Relaxed structures: C2/m Pt3Si(110) on Fm-3m Cu(110)

4 cells of Pt3Si(110) on 11 of Cu(110), with [001] along [3-34]; the film is strained by −0.9% and −3.7% in the plane and +2.6% along its normal. The learned potential PET-MAD placed the film on the substrate, for up to three pairs of terminations. DFT then relaxed up to 6 Å on each side of the interface, with the rest of the substrate held and the rest of the film rigid, and the same atoms of each slab alone.

The interface (110 Cu, 72 Pt and 24 Si atoms), relaxed in r2SCAN+rVV10:
206
Lattice="-7.5718 7.1388 0 -10.0957 -3.5694 0 0 0 38.4" pbc="T T F"
Cu -11.354 -1.787 6.738
Cu -8.83 -1.787 6.738
Cu -6.306 -1.787 6.738
Cu -13.878 1.783 6.738
Cu -11.354 1.783 6.738
Cu -8.83 1.783 6.738
Cu -6.306 1.783 6.738
Cu -3.782 1.783 6.738
Cu -11.354 5.352 6.738
Cu -8.83 5.352 6.738
Cu -6.306 5.352 6.738
Cu -12.616 -0.002 7.873
Cu -10.092 -0.002 7.873
Cu -7.568 -0.002 7.873
Cu -5.044 -0.002 7.873
Cu -2.52 -0.002 7.873
Cu -17.663 3.568 7.873
Cu -15.14 3.568 7.873
Cu -12.616 3.568 7.873
Cu -10.092 3.568 7.873
Cu -7.568 3.568 7.873
Cu -5.044 3.568 7.873
Cu -11.353 -1.785 9.171
Cu -8.829 -1.784 9.171
Cu -6.305 -1.785 9.171
Cu -13.877 1.785 9.171
Cu -11.353 1.785 9.171
Cu -8.829 1.785 9.171
Cu -6.305 1.785 9.171
Cu -3.781 1.785 9.171
Cu -11.353 5.354 9.171
Cu -8.829 5.354 9.171
Cu -6.305 5.354 9.171
Cu -12.618 0 10.406
Cu -10.094 0 10.406
Cu -7.57 0 10.406
Cu -5.046 0 10.406
Cu -2.523 0 10.406
Cu 0.001 0 10.406
Cu -15.142 3.569 10.406
Cu -12.618 3.569 10.406
Cu -10.094 3.569 10.406
Cu -7.57 3.569 10.406
Cu -5.046 3.569 10.406
Cu -11.358 -1.785 11.644
Cu -8.834 -1.785 11.644
Cu -6.31 -1.785 11.644
Cu -13.882 1.785 11.644
Cu -11.358 1.785 11.644
Cu -8.834 1.785 11.644
Cu -6.31 1.785 11.644
Cu -3.786 1.785 11.644
Cu -11.358 5.354 11.644
Cu -8.834 5.354 11.644
Cu -6.31 5.354 11.644
Cu -12.621 0.009 12.878
Cu -10.094 0.004 12.9
Cu -7.573 -0.008 12.904
Cu -5.052 -0.02 12.92
Cu -2.539 -0.023 12.905
Cu -15.15 3.568 12.901
Cu -12.62 3.575 12.911
Cu -10.092 3.574 12.921
Cu -7.574 3.573 12.917
Cu -5.054 3.579 12.89
Cu -7.583 7.13 12.895
Cu -11.372 -1.792 14.109
Cu -8.842 -1.801 14.146
Cu -13.887 1.805 14.147
Cu -3.804 1.78 14.133
Cu -6.311 -1.812 14.181
Cu -11.348 1.799 14.153
Cu -8.825 1.788 14.183
Cu -6.319 1.778 14.152
Cu -11.367 5.326 14.218
Cu -8.853 5.348 14.183
Cu -6.33 5.368 14.167
Cu -12.639 0.029 15.334
Cu -10.081 -0.001 15.394
Cu -7.559 -0.039 15.403
Cu -5.056 -0.031 15.448
Cu -2.564 -0.007 15.412
Cu -15.151 3.548 15.422
Cu -5.097 3.605 15.358
Cu -7.605 7.116 15.403
Cu -12.604 3.542 15.463
Cu -10.094 3.554 15.476
Cu -7.607 3.602 15.451
Cu -11.367 -1.748 16.547
Cu -8.831 -1.836 16.63
Cu -6.364 1.794 16.63
Cu -3.836 1.866 16.601
Cu -6.252 -1.875 16.724
Cu -11.338 1.745 16.665
Cu -8.806 1.709 16.729
Cu -13.936 1.775 16.677
Cu -8.91 5.376 16.775
Cu -6.388 5.388 16.756
Cu -11.367 5.319 16.876
Cu -12.572 0.008 17.76
Cu -5.095 3.557 17.785
Cu -10.179 -3.434 17.875
Cu -7.533 -0.195 17.855
Cu -10.054 -0.141 17.898
Cu -5.093 0.178 17.901
Cu -2.603 0.265 17.852
Cu -7.589 3.552 17.943
Cu -12.686 3.367 18.011
Cu -10.1 3.378 17.997
Cu -15.216 3.565 17.952
Si -9.82 5.481 19.056
Pt -6.246 -1.772 19.429
Pt -8.563 1.382 19.438
Pt -11.327 1.507 19.443
Pt -14.048 1.409 19.519
Pt -3.496 2.178 19.523
Pt -6.678 5.696 19.639
Pt -9.053 -1.746 19.721
Si -11.291 -0.806 19.998
Pt -6.087 2.892 19.953
Pt -4.031 -0.354 20.13
Pt -1.304 0.334 20.133
Si -6.439 0.566 20.125
Pt -11.49 4.09 20.146
Si -14.877 3.427 20.273
Pt -8.688 3.878 20.264
Pt -9.855 0.353 21.802
Si -11.787 2.239 21.795
Pt -12.576 0.003 21.909
Si -6.826 4.079 21.961
Si -8.253 -1.242 22.117
Si -2.94 0.517 22.114
Pt -4.681 2.022 22.147
Pt -13.473 3.836 22.121
Pt -7.554 1.782 22.179
Pt -16.288 3.601 22.151
Pt -8.472 5.721 22.248
Pt -6.078 -0.439 22.29
Pt -11.29 5.447 22.449
Pt -14.783 1.361 22.506
Pt -10.943 -2.086 22.617
Pt -9.783 3.198 22.637
Pt -11.279 1.41 24.145
Pt -6.212 3.239 24.228
Pt -7.435 -2.097 24.262
Pt -2.4 -0.3 24.366
Pt -9.73 -0.73 24.704
Pt -4.682 1.055 24.704
Pt -13.515 2.84 24.704
Pt -8.468 4.624 24.704
Si -10.355 -3.037 24.774
Si -5.307 -1.253 24.774
Pt -12.489 -1.075 24.756
Si -14.141 0.532 24.774
Pt -7.442 0.71 24.756
Si -9.093 2.317 24.774
Pt -16.275 2.494 24.756
Pt -11.227 4.279 24.756
Pt -8.878 -2.548 26.78
Pt -6.588 -1.111 26.835
Pt -3.83 -0.763 26.78
Si -11.013 -0.587 26.764
Pt -1.54 0.674 26.835
Pt -12.664 1.022 26.78
Si -5.965 1.198 26.764
Pt -10.374 2.459 26.835
Pt -7.616 2.806 26.78
Si -14.799 2.983 26.764
Pt -5.326 4.244 26.835
Si -9.751 4.767 26.764
Pt -8.846 0.278 27.269
Pt -3.798 2.063 27.269
Pt -12.632 3.848 27.269
Pt -7.584 5.633 27.269
Pt -10.415 -1.422 28.924
Pt -5.367 0.363 28.924
Pt -14.2 2.147 28.924
Pt -9.153 3.932 28.924
Pt -12.684 -0.052 29.331
Pt -7.636 1.733 29.331
Pt -16.47 3.518 29.331
Pt -11.422 5.302 29.331
Pt -6.591 -2.123 29.407
Pt -1.543 -0.338 29.407
Pt -10.377 1.447 29.407
Pt -5.329 3.232 29.407
Si -8.286 -0.555 29.53
Si -3.238 1.23 29.53
Si -12.072 3.015 29.53
Si -7.024 4.799 29.53
Pt -11.867 -1.802 31.461
Pt -9.543 -0.372 31.548
Pt -6.819 -0.018 31.461
Pt -4.496 1.413 31.548
Pt -15.653 1.767 31.461
Pt -13.329 3.198 31.548
Pt -10.605 3.552 31.461
Pt -8.281 4.983 31.548
Si -10.216 -3.447 31.551
Si -5.168 -1.662 31.551
Si -14.002 0.123 31.551
Si -8.954 1.907 31.551
Pt -8.082 -2.587 31.741
Pt -3.034 -0.802 31.741
Pt -11.868 0.983 31.741
Pt -6.82 2.767 31.741

The strained slab of C2/m Pt3Si(110) alone (72 Pt and 24 Si atoms), relaxed in r2SCAN+rVV10:
96
Lattice="-7.5718 7.1388 0 -10.0957 -3.5694 0 0 0 25.6" pbc="T T F"
Pt -8.266 0.693 6.811
Pt -3.219 2.476 6.811
Pt -12.053 4.26 6.811
Pt -7.004 6.047 6.811
Pt -6.806 -1.514 6.983
Si -11.195 -0.206 6.985
Pt -1.758 0.27 6.983
Si -6.145 1.579 6.985
Pt -10.591 2.055 6.983
Si -14.978 3.364 6.985
Pt -5.544 3.84 6.983
Si -9.933 5.149 6.985
Pt -9.546 -1.847 7.103
Pt -4.498 -0.064 7.1
Pt -13.331 1.721 7.101
Pt -8.284 3.507 7.102
Si -8.055 -1.317 8.999
Si -3.007 0.468 8.999
Si -11.841 2.253 8.999
Si -6.793 4.038 8.999
Pt -12.505 -0.04 9.223
Pt -9.752 0.264 9.158
Pt -7.457 1.744 9.223
Pt -4.705 2.049 9.159
Pt -16.292 3.529 9.222
Pt -13.539 3.833 9.159
Pt -11.243 5.314 9.222
Pt -8.49 5.618 9.158
Pt -10.977 -2.219 9.626
Pt -5.928 -0.434 9.626
Pt -14.762 1.35 9.626
Pt -9.715 3.135 9.626
Pt -7.511 -2.139 11.284
Pt -2.463 -0.354 11.284
Pt -11.297 1.431 11.284
Pt -6.249 3.216 11.284
Pt -9.767 -0.751 11.734
Pt -4.719 1.034 11.734
Pt -13.553 2.819 11.734
Pt -8.505 4.603 11.734
Si -10.392 -3.058 11.804
Si -5.344 -1.274 11.804
Pt -12.527 -1.096 11.786
Si -14.178 0.511 11.804
Pt -7.479 0.689 11.786
Si -9.13 2.296 11.804
Pt -16.312 2.473 11.786
Pt -11.265 4.258 11.786
Pt -8.915 -2.569 13.81
Pt -3.868 -0.784 13.81
Si -11.05 -0.608 13.794
Pt -12.701 1.001 13.81
Si -6.002 1.177 13.794
Pt -7.653 2.785 13.81
Si -14.836 2.962 13.794
Si -9.788 4.747 13.794
Pt -6.625 -1.131 13.865
Pt -1.577 0.653 13.865
Pt -10.411 2.438 13.865
Pt -5.363 4.223 13.865
Pt -8.883 0.258 14.3
Pt -3.835 2.042 14.3
Pt -12.669 3.827 14.3
Pt -7.621 5.612 14.3
Pt -10.452 -1.443 15.955
Pt -5.404 0.342 15.955
Pt -14.238 2.126 15.955
Pt -9.19 3.911 15.955
Pt -6.628 -2.143 16.437
Pt -1.58 -0.359 16.437
Pt -12.721 -0.073 16.361
Pt -10.414 1.426 16.437
Pt -7.673 1.712 16.361
Pt -5.366 3.211 16.437
Pt -16.507 3.497 16.361
Pt -11.459 5.281 16.361
Si -8.323 -0.575 16.56
Si -3.275 1.209 16.56
Si -12.109 2.994 16.56
Si -7.061 4.779 16.56
Pt -11.904 -1.823 18.491
Pt -6.856 -0.038 18.491
Pt -15.69 1.746 18.491
Pt -10.642 3.531 18.491
Si -5.205 -1.683 18.582
Pt -9.581 -0.392 18.579
Si -0.157 0.102 18.582
Pt -4.533 1.392 18.579
Si -8.991 1.886 18.582
Pt -13.366 3.177 18.579
Si -3.943 3.671 18.582
Pt -8.319 4.962 18.579
Pt -8.119 -2.608 18.771
Pt -3.071 -0.823 18.771
Pt -11.905 0.962 18.771
Pt -6.857 2.746 18.771

The interface (110 Cu, 72 Pt and 24 Si atoms), relaxed in r2SCAN+rVV10:
206
Lattice="-7.5718 7.1388 0 -10.0957 -3.5694 0 0 0 38.4" pbc="T T F"
Cu -11.354 -1.787 6.742
Cu -8.83 -1.787 6.742
Cu -6.306 -1.787 6.742
Cu -13.878 1.783 6.742
Cu -11.354 1.783 6.742
Cu -8.83 1.783 6.742
Cu -6.306 1.783 6.742
Cu -3.782 1.783 6.742
Cu -11.354 5.352 6.742
Cu -8.83 5.352 6.742
Cu -6.306 5.352 6.742
Cu -12.616 -0.002 7.877
Cu -10.092 -0.002 7.877
Cu -7.568 -0.002 7.877
Cu -5.044 -0.002 7.877
Cu -2.52 -0.002 7.877
Cu -17.663 3.568 7.877
Cu -15.14 3.568 7.877
Cu -12.616 3.568 7.877
Cu -10.092 3.568 7.877
Cu -7.568 3.568 7.877
Cu -5.044 3.568 7.877
Cu -11.353 -1.785 9.175
Cu -8.829 -1.784 9.175
Cu -6.305 -1.785 9.175
Cu -13.877 1.785 9.175
Cu -11.353 1.785 9.175
Cu -8.829 1.785 9.175
Cu -6.305 1.785 9.175
Cu -3.781 1.785 9.175
Cu -11.353 5.354 9.175
Cu -8.829 5.354 9.175
Cu -6.305 5.354 9.175
Cu -12.618 0 10.41
Cu -10.094 0 10.41
Cu -7.57 0 10.41
Cu -5.046 0 10.41
Cu -2.523 0 10.41
Cu 0.001 0 10.41
Cu -15.142 3.569 10.41
Cu -12.618 3.569 10.41
Cu -10.094 3.569 10.41
Cu -7.57 3.569 10.41
Cu -5.046 3.569 10.41
Cu -11.358 -1.785 11.648
Cu -8.834 -1.785 11.648
Cu -6.31 -1.785 11.648
Cu -13.882 1.785 11.648
Cu -11.358 1.785 11.648
Cu -8.834 1.785 11.648
Cu -6.31 1.785 11.648
Cu -3.786 1.785 11.648
Cu -11.358 5.354 11.648
Cu -8.834 5.354 11.648
Cu -6.31 5.354 11.648
Cu -12.619 0.016 12.886
Cu -10.083 0.018 12.888
Cu -7.561 0.016 12.919
Cu -5.053 -0.007 12.917
Cu -2.532 -0.024 12.904
Cu -15.145 3.558 12.897
Cu -12.618 3.564 12.914
Cu -10.097 3.57 12.93
Cu -7.574 3.572 12.924
Cu -5.05 3.577 12.914
Cu -7.574 7.12 12.894
Cu -11.359 -1.782 14.079
Cu -8.819 -1.782 14.115
Cu -3.795 1.793 14.121
Cu -6.31 -1.803 14.178
Cu -13.879 1.783 14.166
Cu -11.344 1.786 14.169
Cu -8.815 1.809 14.199
Cu -6.3 1.817 14.202
Cu -11.367 5.322 14.205
Cu -8.849 5.337 14.205
Cu -6.325 5.339 14.16
Cu -10.092 -3.567 15.38
Cu -12.643 0.001 15.367
Cu -10.052 0.013 15.359
Cu -5.061 -0.008 15.419
Cu -2.552 -0.007 15.39
Cu -7.513 0.053 15.435
Cu -15.124 3.531 15.387
Cu -12.594 3.515 15.454
Cu -10.088 3.535 15.508
Cu -7.603 3.579 15.496
Cu -5.081 3.601 15.458
Cu -11.357 -1.751 16.476
Cu -8.702 -1.736 16.544
Cu -3.871 1.781 16.577
Cu -6.222 -1.828 16.691
Cu -11.374 1.645 16.721
Cu -13.89 1.708 16.739
Cu -11.31 5.329 16.744
Cu -6.363 5.388 16.693
Cu -8.826 1.723 16.788
Cu -6.32 1.88 16.827
Cu -8.86 5.439 16.785
Cu -9.996 -3.244 17.81
Cu -10.128 -0.24 17.821
Cu -2.379 0.235 17.849
Cu -15.152 3.549 17.805
Cu -12.738 -0.274 17.855
Cu -7.379 -0.032 17.928
Cu -4.933 0.021 17.876
Cu -12.611 3.403 17.936
Cu -10.165 3.427 18
Cu -7.724 3.728 17.997
Cu -5.133 3.678 18.046
Pt -6.251 -2.012 19.344
Pt -11.695 1.339 19.387
Pt -8.995 1.267 19.414
Pt -11.043 5.576 19.361
Pt -11.184 -1.608 19.677
Pt -8.334 6.073 19.664
Pt -14.312 2.281 19.872
Pt -6.67 2.517 19.912
Si -6.354 4.861 19.877
Si -3.106 0.827 19.992
Pt -8.775 -2.992 20.084
Si -8.208 -0.753 20.053
Pt -3.795 3.091 20.156
Si -11.727 3.517 20.255
Pt -5.332 0.3 20.368
Pt -9.197 3.719 20.369
Pt -10.786 1.981 21.945
Pt -6.999 -1.558 21.998
Pt -1.934 0.219 21.961
Pt -5.699 3.894 22.033
Si -9.89 -2.421 22.236
Si -13.608 1.084 22.246
Pt -11.921 -0.542 22.333
Pt -9.225 -0.125 22.259
Pt -13.077 3.381 22.262
Pt -10.795 4.88 22.358
Pt -8.02 5.205 22.432
Si -4.868 -0.682 22.509
Pt -6.924 1.283 22.454
Pt -4.184 1.636 22.5
Si -8.623 2.843 22.487
Pt -15.773 3.046 22.558
Pt -8.477 -1.966 24.408
Si -10.561 -0.053 24.43
Pt -12.234 1.535 24.382
Pt -11.18 -2.347 24.473
Pt -6.149 -0.568 24.545
Pt -3.381 -0.235 24.479
Pt -14.949 1.235 24.522
Si -5.533 1.764 24.5
Pt -9.943 3.003 24.505
Pt -7.185 3.365 24.472
Si -14.372 3.573 24.512
Si -9.3 5.304 24.457
Pt -8.396 0.834 24.928
Pt -3.348 2.619 24.928
Pt -12.182 4.403 24.928
Pt -7.134 6.188 24.928
Pt -9.98 -0.879 26.636
Pt -4.932 0.905 26.636
Pt -13.766 2.69 26.636
Pt -8.718 4.475 26.636
Pt -6.174 -1.615 27.111
Si -7.825 -0.008 27.129
Pt -1.126 0.17 27.111
Pt -12.248 0.515 27.059
Si -2.777 1.777 27.129
Pt -9.96 1.954 27.111
Pt -7.2 2.3 27.059
Si -11.611 3.562 27.129
Pt -4.912 3.739 27.111
Pt -16.034 4.084 27.059
Si -6.563 5.346 27.129
Pt -10.986 5.869 27.059
Pt -11.395 -1.306 29.087
Pt -9.098 0.121 29.145
Pt -6.347 0.479 29.087
Pt -4.05 1.906 29.145
Pt -15.181 2.264 29.087
Pt -12.884 3.691 29.145
Pt -10.133 4.049 29.087
Pt -7.836 5.475 29.145
Si -9.778 -2.951 29.234
Si -4.73 -1.166 29.234
Si -13.564 0.619 29.234
Si -8.516 2.403 29.234
Pt -7.624 -2.087 29.536
Pt -2.576 -0.302 29.536
Pt -11.41 1.483 29.536
Pt -6.362 3.267 29.536
Pt -12.946 -0.28 31.4
Pt -7.898 1.505 31.4
Pt -16.732 3.289 31.4
Pt -11.684 5.074 31.4
Pt -6.391 -0.713 31.605
Pt -1.343 1.071 31.605
Pt -10.177 2.856 31.605
Pt -5.129 4.641 31.605
Pt -9.149 -1.014 31.678
Si -10.772 0.593 31.74
Pt -4.102 0.771 31.678
Si -5.724 2.378 31.74
Pt -12.935 2.555 31.678
Si -14.558 4.163 31.74
Pt -7.888 4.34 31.678
Si -9.51 5.947 31.74

The strained slab of C2/m Pt3Si(110) alone (72 Pt and 24 Si atoms), relaxed in r2SCAN+rVV10:
96
Lattice="-7.5718 7.1388 0 -10.0957 -3.5694 0 0 0 25.6" pbc="T T F"
Pt -10.256 -1.352 6.817
Pt -5.208 0.433 6.814
Pt -14.042 2.219 6.808
Pt -8.994 4.004 6.803
Si -7.336 -0.489 6.914
Si -2.288 1.296 6.915
Si -11.121 3.082 6.912
Si -6.073 4.867 6.913
Pt -7.982 -2.748 6.964
Pt -2.934 -0.963 6.962
Pt -11.767 0.823 6.959
Pt -8.999 1.131 6.98
Pt -6.719 2.608 6.957
Pt -3.951 2.915 6.982
Pt -12.785 4.7 6.986
Pt -7.738 6.485 6.987
Si -9.703 -2.498 8.804
Si -4.654 -0.714 8.801
Si -13.49 1.069 8.792
Si -8.443 2.853 8.787
Pt -6.819 -1.516 9.155
Pt -1.772 0.267 9.155
Pt -10.607 2.053 9.153
Pt -5.559 3.837 9.154
Pt -9.238 -0.265 9.444
Pt -4.19 1.518 9.444
Pt -13.026 3.3 9.443
Pt -7.978 5.082 9.443
Pt -11.981 -0.565 9.52
Pt -6.934 1.221 9.521
Pt -15.769 3.001 9.521
Pt -10.721 4.786 9.521
Pt -8.476 -2.056 11.46
Pt -3.428 -0.272 11.461
Si -10.565 -0.069 11.457
Pt -12.264 1.514 11.462
Si -5.517 1.716 11.457
Pt -7.215 3.299 11.463
Si -14.351 3.498 11.456
Si -9.302 5.283 11.456
Pt -11.205 -2.366 11.617
Pt -6.157 -0.581 11.617
Pt -14.992 1.202 11.617
Pt -9.945 2.987 11.617
Pt -8.403 0.814 11.952
Pt -3.355 2.598 11.952
Pt -12.188 4.383 11.952
Pt -7.141 6.168 11.952
Pt -9.987 -0.9 13.66
Pt -4.939 0.885 13.66
Pt -13.773 2.67 13.66
Pt -8.725 4.454 13.66
Pt -6.181 -1.635 14.135
Pt -1.133 0.149 14.135
Pt -12.255 0.495 14.083
Pt -9.966 1.934 14.135
Pt -7.207 2.279 14.083
Pt -4.919 3.719 14.135
Pt -16.04 4.064 14.083
Pt -10.992 5.849 14.083
Si -7.832 -0.028 14.153
Si -2.784 1.757 14.153
Si -11.618 3.541 14.153
Si -6.57 5.326 14.153
Pt -11.402 -1.326 16.11
Pt -6.354 0.459 16.11
Pt -15.188 2.244 16.11
Pt -10.14 4.028 16.11
Pt -9.105 0.101 16.169
Pt -4.057 1.886 16.169
Pt -12.89 3.67 16.169
Pt -7.843 5.455 16.169
Si -9.785 -2.971 16.257
Si -4.737 -1.186 16.257
Si -13.571 0.598 16.257
Si -8.523 2.383 16.257
Pt -7.631 -2.107 16.56
Pt -2.583 -0.322 16.56
Pt -11.417 1.462 16.56
Pt -6.369 3.247 16.56
Pt -12.953 -0.3 18.424
Pt -7.905 1.484 18.424
Pt -16.739 3.269 18.424
Pt -11.691 5.054 18.424
Pt -6.397 -0.733 18.629
Pt -1.35 1.051 18.629
Pt -10.183 2.836 18.629
Pt -5.136 4.62 18.629
Pt -9.156 -1.034 18.702
Pt -4.108 0.75 18.702
Pt -12.942 2.535 18.702
Pt -7.894 4.32 18.702
Si -10.779 0.573 18.764
Si -5.731 2.358 18.764
Si -14.565 4.142 18.764
Si -9.517 5.927 18.764
